Relaxed structures from a DFT study of the reaction Ge2H6(g) → GeH3* + GeH3* (dissociative adsorption; the two halves go to facing atoms of two dimer rows) at whichever two nearby dimer atoms give the lowest path (bare Ge and bare Ge) on clean Si(001)-2×1, with its top three layers of Ge

They can include metastable forms and reference structures, such as a clean host or a free molecule. Learned potentials proposed many of the starting structures, and made any amorphous part.

A slab (Ge50H38Si64), relaxed in r2SCAN+rVV10 with the first 64 atoms held:
152
Lattice="15.3748 0 0 0 15.3748 0 0 0 27.5" pbc="T T F"
H 1.922 0.789 6
H 5.766 0.789 6
H 9.609 0.789 6
H 13.453 0.789 6
H 1.922 3.055 6
H 5.766 3.055 6
H 9.609 3.055 6
H 13.453 3.055 6
H 1.922 4.633 6
H 5.766 4.633 6
H 9.609 4.633 6
H 13.453 4.633 6
H 1.922 6.899 6
H 5.766 6.899 6
H 9.609 6.899 6
H 13.453 6.899 6
H 1.922 8.476 6
H 5.766 8.476 6
H 9.609 8.476 6
H 13.453 8.476 6
H 1.922 10.742 6
H 5.766 10.742 6
H 9.609 10.742 6
H 13.453 10.742 6
H 1.922 12.32 6
H 5.766 12.32 6
H 9.609 12.32 6
H 13.453 12.32 6
H 1.922 14.586 6
H 5.766 14.586 6
H 9.609 14.586 6
H 13.453 14.586 6
Si 1.922 1.922 6.968
Si 5.766 1.922 6.968
Si 9.609 1.922 6.968
Si 13.453 1.922 6.968
Si 1.922 5.766 6.968
Si 5.766 5.766 6.968
Si 9.609 5.766 6.968
Si 13.453 5.766 6.968
Si 1.922 9.609 6.968
Si 5.766 9.609 6.968
Si 9.609 9.609 6.968
Si 13.453 9.609 6.968
Si 1.922 13.453 6.968
Si 5.766 13.453 6.968
Si 9.609 13.453 6.968
Si 13.453 13.453 6.968
Si 0 1.922 8.327
Si 3.844 1.922 8.327
Si 7.687 1.922 8.327
Si 11.531 1.922 8.327
Si 0 5.766 8.327
Si 3.844 5.766 8.327
Si 7.687 5.766 8.327
Si 11.531 5.766 8.327
Si 0 9.609 8.327
Si 3.844 9.609 8.327
Si 7.687 9.609 8.327
Si 11.531 9.609 8.327
Si 0 13.453 8.327
Si 3.844 13.453 8.327
Si 7.687 13.453 8.327
Si 11.531 13.453 8.327
Si 3.863 0 9.685
Si 7.648 0 9.691
Si 11.549 0 9.684
Si 15.336 0.001 9.691
Si 3.882 3.841 9.689
Si 7.667 3.842 9.679
Si 11.57 3.838 9.683
Si 15.364 3.843 9.679
Si 3.865 7.688 9.687
Si 7.651 7.687 9.693
Si 11.549 7.69 9.683
Si 15.34 7.686 9.689
Si 3.881 11.532 9.689
Si 7.666 11.532 9.679
Si 11.56 11.532 9.689
Si 15.355 11.534 9.674
Si 1.913 0.004 10.972
Si 9.599 0 10.971
Si 9.617 3.842 10.957
Si 1.933 3.856 10.974
Si 1.914 7.686 10.972
Si 9.603 7.691 10.973
Si 1.922 11.532 10.961
Si 9.606 11.52 10.971
Si 5.749 -0.001 11.115
Si 13.436 0 11.111
Si 5.784 3.843 11.107
Si 13.476 3.833 11.093
Si 5.754 7.686 11.117
Si 13.44 7.687 11.105
Si 5.785 11.529 11.107
Si 13.47 11.541 11.093
Ge 1.927 1.93 12.343
Ge 9.613 1.927 12.342
Ge 9.666 5.758 12.319
Ge 1.96 9.615 12.327
Ge 9.614 13.447 12.337
Ge 1.926 13.451 12.34
Ge 1.993 5.774 12.353
Ge 9.623 9.607 12.356
Ge 13.461 1.923 12.547
Ge 13.433 5.749 12.521
Ge 13.421 9.625 12.523
Ge 5.772 13.448 12.549
Ge 13.459 13.451 12.544
Ge 5.772 1.924 12.551
Ge 5.745 5.758 12.553
Ge 5.739 9.614 12.554
Ge 11.472 5.649 13.945
Ge 0.06 5.784 13.882
Ge 7.779 5.784 13.874
Ge 0.047 9.577 13.885
Ge 7.734 9.562 13.949
Ge 11.458 9.73 13.948
Ge 11.477 13.32 13.949
Ge 0.066 1.769 13.961
Ge 7.753 1.766 13.965
Ge 3.79 2.067 13.959
Ge 11.479 2.062 13.952
Ge 3.783 5.669 13.999
Ge 3.751 9.723 13.951
Ge 3.789 13.32 13.954
Ge 0.065 13.595 13.956
Ge 7.758 13.584 13.956
Ge 2.865 0.005 14.775
Ge 10.554 0.004 14.771
Ge 1.034 3.797 14.805
Ge 8.734 3.79 14.804
Ge 1.028 11.566 14.799
Ge 8.729 11.564 14.82
Ge 0.757 7.68 15.205
Ge 3.259 7.711 15.212
Ge 8.49 7.654 15.242
Ge 10.977 7.689 15.158
Ge 11.097 3.856 15.638
Ge 3.39 11.525 15.637
Ge 11.097 11.527 15.639
Ge 0.505 15.368 15.645
Ge 8.197 15.361 15.645
Ge 3.393 3.849 15.66
H 6.396 6.482 17.464
Ge 7.724 7.233 17.493
Ge 3.727 7.994 17.574
H 4.987 8.825 17.796
H 8.777 6.319 18.119
H 2.544 8.744 18.183
H 3.873 6.652 18.283
H 7.59 8.497 18.333

A slab (Ge50H38Si64), relaxed in r2SCAN+rVV10 with the first 64 atoms held:
152
Lattice="15.3748 0 0 0 15.3748 0 0 0 27.5" pbc="T T F"
H 1.922 0.789 6
H 5.766 0.789 6
H 9.609 0.789 6
H 13.453 0.789 6
H 1.922 3.055 6
H 5.766 3.055 6
H 9.609 3.055 6
H 13.453 3.055 6
H 1.922 4.633 6
H 5.766 4.633 6
H 9.609 4.633 6
H 13.453 4.633 6
H 1.922 6.899 6
H 5.766 6.899 6
H 9.609 6.899 6
H 13.453 6.899 6
H 1.922 8.476 6
H 5.766 8.476 6
H 9.609 8.476 6
H 13.453 8.476 6
H 1.922 10.742 6
H 5.766 10.742 6
H 9.609 10.742 6
H 13.453 10.742 6
H 1.922 12.32 6
H 5.766 12.32 6
H 9.609 12.32 6
H 13.453 12.32 6
H 1.922 14.586 6
H 5.766 14.586 6
H 9.609 14.586 6
H 13.453 14.586 6
Si 1.922 1.922 6.968
Si 5.766 1.922 6.968
Si 9.609 1.922 6.968
Si 13.453 1.922 6.968
Si 1.922 5.766 6.968
Si 5.766 5.766 6.968
Si 9.609 5.766 6.968
Si 13.453 5.766 6.968
Si 1.922 9.609 6.968
Si 5.766 9.609 6.968
Si 9.609 9.609 6.968
Si 13.453 9.609 6.968
Si 1.922 13.453 6.968
Si 5.766 13.453 6.968
Si 9.609 13.453 6.968
Si 13.453 13.453 6.968
Si 0 1.922 8.327
Si 3.844 1.922 8.327
Si 7.687 1.922 8.327
Si 11.531 1.922 8.327
Si 0 5.766 8.327
Si 3.844 5.766 8.327
Si 7.687 5.766 8.327
Si 11.531 5.766 8.327
Si 0 9.609 8.327
Si 3.844 9.609 8.327
Si 7.687 9.609 8.327
Si 11.531 9.609 8.327
Si 0 13.453 8.327
Si 3.844 13.453 8.327
Si 7.687 13.453 8.327
Si 11.531 13.453 8.327
Si 7.651 -0.001 9.693
Si 11.548 0 9.677
Si 15.331 -0.001 9.694
Si 3.887 3.844 9.693
Si 7.671 3.844 9.676
Si 11.567 3.844 9.694
Si 15.354 3.846 9.686
Si 3.863 7.689 9.684
Si 7.652 7.688 9.686
Si 11.557 7.685 9.672
Si 15.335 7.689 9.695
Si 3.883 11.53 9.694
Si 7.661 11.533 9.672
Si 11.566 11.531 9.686
Si 15.356 11.529 9.684
Si 3.864 15.372 9.685
Si 9.614 7.695 10.944
Si 9.605 11.522 10.944
Si 1.931 3.847 10.966
Si 9.61 3.86 10.968
Si 1.915 7.69 10.972
Si 1.929 11.528 10.971
Si 1.913 15.372 10.968
Si 9.608 15.359 10.967
Si 5.797 3.849 11.111
Si 13.467 3.854 11.119
Si 5.751 7.698 11.108
Si 13.431 7.691 11.114
Si 5.788 11.527 11.114
Si 13.467 11.522 11.108
Si 5.751 15.364 11.117
Si 13.421 15.371 11.113
Ge 1.921 1.923 12.335
Ge 9.608 1.921 12.317
Ge 1.935 5.766 12.345
Ge 9.648 5.784 12.323
Ge 9.609 9.609 12.298
Ge 9.571 13.434 12.322
Ge 1.911 13.452 12.345
Ge 1.921 9.609 12.355
Ge 5.765 1.92 12.552
Ge 13.452 1.923 12.556
Ge 5.791 5.777 12.554
Ge 13.446 5.774 12.578
Ge 5.797 9.61 12.577
Ge 13.42 9.609 12.577
Ge 5.772 13.443 12.577
Ge 13.427 13.443 12.555
Ge 7.763 1.772 13.941
Ge 11.452 2.071 13.943
Ge 7.797 5.993 13.923
Ge 7.828 9.512 13.912
Ge 11.389 9.706 13.912
Ge 11.421 13.228 13.924
Ge 0.066 1.787 13.957
Ge 3.779 2.06 13.954
Ge 3.804 5.63 13.954
Ge 11.434 5.764 13.954
Ge 0.072 5.911 13.96
Ge 0.046 9.463 13.961
Ge 3.796 9.757 13.961
Ge 3.775 13.306 13.962
Ge 7.784 13.452 13.952
Ge 0.042 13.589 13.953
Ge 0.994 3.849 14.781
Ge 8.745 3.875 14.775
Ge 2.88 7.692 14.778
Ge 0.964 11.527 14.777
Ge 10.464 15.344 14.775
Ge 2.856 15.37 14.778
Ge 10.734 7.732 15.3
Ge 8.487 11.485 15.301
Ge 3.354 3.846 15.646
Ge 0.497 15.372 15.643
Ge 11.053 3.891 15.661
Ge 0.525 7.689 15.655
Ge 8.237 7.737 15.719
Ge 3.316 11.53 15.656
Ge 10.984 11.483 15.718
Ge 8.156 15.327 15.66
H 13.175 8.866 17.175
H 6.014 10.405 17.167
Ge 12.047 7.848 17.344
Ge 7.18 11.375 17.349
H 12.667 6.489 17.665
H 6.616 12.751 17.699
H 11.173 8.276 18.522
H 8.044 10.891 18.513

A slab (Ge50H38Si64), relaxed in r2SCAN+rVV10 with the first 64 atoms held:
152
Lattice="15.3748 0 0 0 15.3748 0 0 0 27.5" pbc="T T F"
H 1.922 0.789 6
H 5.766 0.789 6
H 9.609 0.789 6
H 13.453 0.789 6
H 1.922 3.055 6
H 5.766 3.055 6
H 9.609 3.055 6
H 13.453 3.055 6
H 1.922 4.633 6
H 5.766 4.633 6
H 9.609 4.633 6
H 13.453 4.633 6
H 1.922 6.899 6
H 5.766 6.899 6
H 9.609 6.899 6
H 13.453 6.899 6
H 1.922 8.476 6
H 5.766 8.476 6
H 9.609 8.476 6
H 13.453 8.476 6
H 1.922 10.742 6
H 5.766 10.742 6
H 9.609 10.742 6
H 13.453 10.742 6
H 1.922 12.32 6
H 5.766 12.32 6
H 9.609 12.32 6
H 13.453 12.32 6
H 1.922 14.586 6
H 5.766 14.586 6
H 9.609 14.586 6
H 13.453 14.586 6
Si 1.922 1.922 6.968
Si 5.766 1.922 6.968
Si 9.609 1.922 6.968
Si 13.453 1.922 6.968
Si 1.922 5.766 6.968
Si 5.766 5.766 6.968
Si 9.609 5.766 6.968
Si 13.453 5.766 6.968
Si 1.922 9.609 6.968
Si 5.766 9.609 6.968
Si 9.609 9.609 6.968
Si 13.453 9.609 6.968
Si 1.922 13.453 6.968
Si 5.766 13.453 6.968
Si 9.609 13.453 6.968
Si 13.453 13.453 6.968
Si 0 1.922 8.327
Si 3.844 1.922 8.327
Si 7.687 1.922 8.327
Si 11.531 1.922 8.327
Si 0 5.766 8.327
Si 3.844 5.766 8.327
Si 7.687 5.766 8.327
Si 11.531 5.766 8.327
Si 0 9.609 8.327
Si 3.844 9.609 8.327
Si 7.687 9.609 8.327
Si 11.531 9.609 8.327
Si 0 13.453 8.327
Si 3.844 13.453 8.327
Si 7.687 13.453 8.327
Si 11.531 13.453 8.327
Si 7.652 0 9.693
Si 11.551 0.001 9.675
Si 15.334 -0.001 9.694
Si 3.884 3.844 9.693
Si 7.669 3.843 9.674
Si 11.566 3.844 9.694
Si 15.353 3.846 9.685
Si 3.861 7.689 9.684
Si 7.653 7.688 9.688
Si 11.554 7.685 9.676
Si 15.333 7.689 9.696
Si 3.884 11.53 9.693
Si 7.666 11.533 9.674
Si 11.567 11.53 9.687
Si 15.356 11.53 9.685
Si 3.864 15.373 9.684
Si 1.928 3.848 10.968
Si 9.607 3.857 10.965
Si 1.913 7.688 10.971
Si 9.611 7.7 10.953
Si 1.93 11.531 10.97
Si 9.609 11.518 10.951
Si 1.915 15.372 10.968
Si 9.612 15.361 10.963
Si 5.795 3.845 11.109
Si 13.467 3.855 11.119
Si 5.751 7.697 11.107
Si 13.428 7.691 11.118
Si 5.789 11.53 11.111
Si 13.467 11.519 11.11
Si 5.751 15.365 11.116
Si 13.424 15.37 11.111
Ge 1.922 1.923 12.333
Ge 9.609 1.921 12.316
Ge 1.926 5.767 12.349
Ge 9.64 5.779 12.32
Ge 1.922 9.61 12.348
Ge 9.612 9.61 12.319
Ge 9.579 13.439 12.316
Ge 1.918 13.453 12.348
Ge 5.787 5.772 12.55
Ge 5.766 1.92 12.554
Ge 13.455 1.923 12.554
Ge 13.442 5.773 12.583
Ge 5.8 9.614 12.572
Ge 13.417 9.607 12.585
Ge 5.775 13.445 12.576
Ge 13.431 13.443 12.555
Ge 7.764 1.772 13.941
Ge 11.454 2.07 13.941
Ge 7.788 5.984 13.92
Ge 7.818 9.526 13.922
Ge 11.395 9.699 13.941
Ge 3.797 9.755 13.95
Ge 11.426 13.231 13.921
Ge 7.792 13.468 13.942
Ge 0.068 1.786 13.955
Ge 3.777 2.054 13.953
Ge 3.801 5.626 13.951
Ge 11.425 5.75 13.95
Ge 0.065 5.915 13.971
Ge 0.052 9.464 13.956
Ge 3.78 13.303 13.967
Ge 0.048 13.588 13.954
Ge 0.993 3.849 14.783
Ge 8.748 3.875 14.776
Ge 2.886 7.691 14.769
Ge 0.972 11.526 14.776
Ge 10.465 15.343 14.772
Ge 2.855 15.366 14.783
Ge 10.71 7.713 15.3
Ge 8.476 11.502 15.301
Ge 3.353 3.844 15.644
Ge 0.494 15.372 15.644
Ge 11.054 3.883 15.666
Ge 0.539 7.694 15.658
Ge 8.214 7.732 15.706
Ge 3.324 11.522 15.656
Ge 10.975 11.501 15.726
Ge 8.16 15.329 15.663
H 13.38 7.414 17.217
Ge 7.138 11.515 17.333
Ge 11.886 7.67 17.42
H 6.253 10.271 17.384
H 6.239 12.751 17.356
H 11.709 9.007 18.136
H 11.313 6.564 18.303
H 8.026 11.536 18.576

A slab (Ge50H38Si64), relaxed in r2SCAN+rVV10 with the first 64 atoms held:
152
Lattice="15.3748 0 0 0 15.3748 0 0 0 27.5" pbc="T T F"
H 1.922 0.789 6
H 5.766 0.789 6
H 9.609 0.789 6
H 13.453 0.789 6
H 1.922 3.055 6
H 5.766 3.055 6
H 9.609 3.055 6
H 13.453 3.055 6
H 1.922 4.633 6
H 5.766 4.633 6
H 9.609 4.633 6
H 13.453 4.633 6
H 1.922 6.899 6
H 5.766 6.899 6
H 9.609 6.899 6
H 13.453 6.899 6
H 1.922 8.476 6
H 5.766 8.476 6
H 9.609 8.476 6
H 13.453 8.476 6
H 1.922 10.742 6
H 5.766 10.742 6
H 9.609 10.742 6
H 13.453 10.742 6
H 1.922 12.32 6
H 5.766 12.32 6
H 9.609 12.32 6
H 13.453 12.32 6
H 1.922 14.586 6
H 5.766 14.586 6
H 9.609 14.586 6
H 13.453 14.586 6
Si 1.922 1.922 6.968
Si 5.766 1.922 6.968
Si 9.609 1.922 6.968
Si 13.453 1.922 6.968
Si 1.922 5.766 6.968
Si 5.766 5.766 6.968
Si 9.609 5.766 6.968
Si 13.453 5.766 6.968
Si 1.922 9.609 6.968
Si 5.766 9.609 6.968
Si 9.609 9.609 6.968
Si 13.453 9.609 6.968
Si 1.922 13.453 6.968
Si 5.766 13.453 6.968
Si 9.609 13.453 6.968
Si 13.453 13.453 6.968
Si 0 1.922 8.327
Si 3.844 1.922 8.327
Si 7.687 1.922 8.327
Si 11.531 1.922 8.327
Si 0 5.766 8.327
Si 3.844 5.766 8.327
Si 7.687 5.766 8.327
Si 11.531 5.766 8.327
Si 0 9.609 8.327
Si 3.844 9.609 8.327
Si 7.687 9.609 8.327
Si 11.531 9.609 8.327
Si 0 13.453 8.327
Si 3.844 13.453 8.327
Si 7.687 13.453 8.327
Si 11.531 13.453 8.327
Si 3.863 0 9.683
Si 7.648 0 9.692
Si 11.546 0 9.684
Si 15.333 0 9.69
Si 3.881 3.842 9.688
Si 7.671 3.842 9.677
Si 11.573 3.842 9.689
Si 15.354 3.845 9.682
Si 3.858 7.687 9.682
Si 7.654 7.687 9.685
Si 11.553 7.687 9.681
Si 15.331 7.687 9.693
Si 3.881 11.532 9.688
Si 7.671 11.533 9.677
Si 11.573 11.533 9.69
Si 15.354 11.531 9.683
Si 1.913 0 10.965
Si 9.599 0 10.974
Si 1.929 3.846 10.966
Si 9.616 3.846 10.96
Si 1.911 7.687 10.969
Si 9.603 7.687 10.962
Si 1.929 11.531 10.966
Si 9.617 11.529 10.961
Si 5.748 0 11.114
Si 13.432 0 11.11
Si 5.786 3.835 11.099
Si 13.473 3.85 11.115
Si 5.751 7.687 11.098
Si 13.432 7.688 11.12
Si 5.786 11.539 11.099
Si 13.473 11.524 11.115
Ge 1.923 1.923 12.337
Ge 9.613 1.928 12.342
Ge 1.923 5.765 12.345
Ge 9.654 5.762 12.322
Ge 1.923 9.61 12.343
Ge 9.654 9.613 12.322
Ge 9.612 13.447 12.343
Ge 1.923 13.453 12.339
Ge 13.456 1.923 12.546
Ge 5.751 5.761 12.524
Ge 5.75 9.613 12.525
Ge 13.456 13.452 12.545
Ge 5.77 1.924 12.551
Ge 13.44 5.764 12.563
Ge 13.44 9.61 12.565
Ge 5.77 13.45 12.55
Ge 7.761 5.792 13.88
Ge 7.762 9.583 13.879
Ge 0.064 1.783 13.954
Ge 7.754 1.778 13.961
Ge 3.784 2.061 13.951
Ge 11.476 2.061 13.957
Ge 3.788 5.625 13.955
Ge 11.442 5.667 13.954
Ge 0.058 5.904 13.958
Ge 0.059 9.466 13.957
Ge 11.442 9.708 13.956
Ge 3.787 9.752 13.954
Ge 3.785 13.316 13.952
Ge 11.476 13.316 13.956
Ge 0.063 13.588 13.955
Ge 7.752 13.596 13.962
Ge 2.862 0.001 14.775
Ge 10.551 0.001 14.776
Ge 0.985 3.845 14.777
Ge 8.726 3.802 14.813
Ge 2.877 7.688 14.778
Ge 0.984 11.526 14.777
Ge 8.726 11.573 14.812
Ge 8.438 7.688 15.219
Ge 10.927 7.687 15.196
Ge 0.505 -0.001 15.642
Ge 8.191 0 15.646
Ge 3.348 3.842 15.643
Ge 11.088 3.86 15.639
Ge 0.519 7.685 15.646
Ge 3.347 11.534 15.643
Ge 11.088 11.516 15.639
H 5.787 7.723 17.096
Ge 7.297 7.687 17.345
Ge 11.615 7.679 17.515
H 13.133 7.592 17.639
H 7.637 6.424 18.131
H 10.986 6.484 18.227
H 7.693 8.913 18.162
H 11.13 8.957 18.194
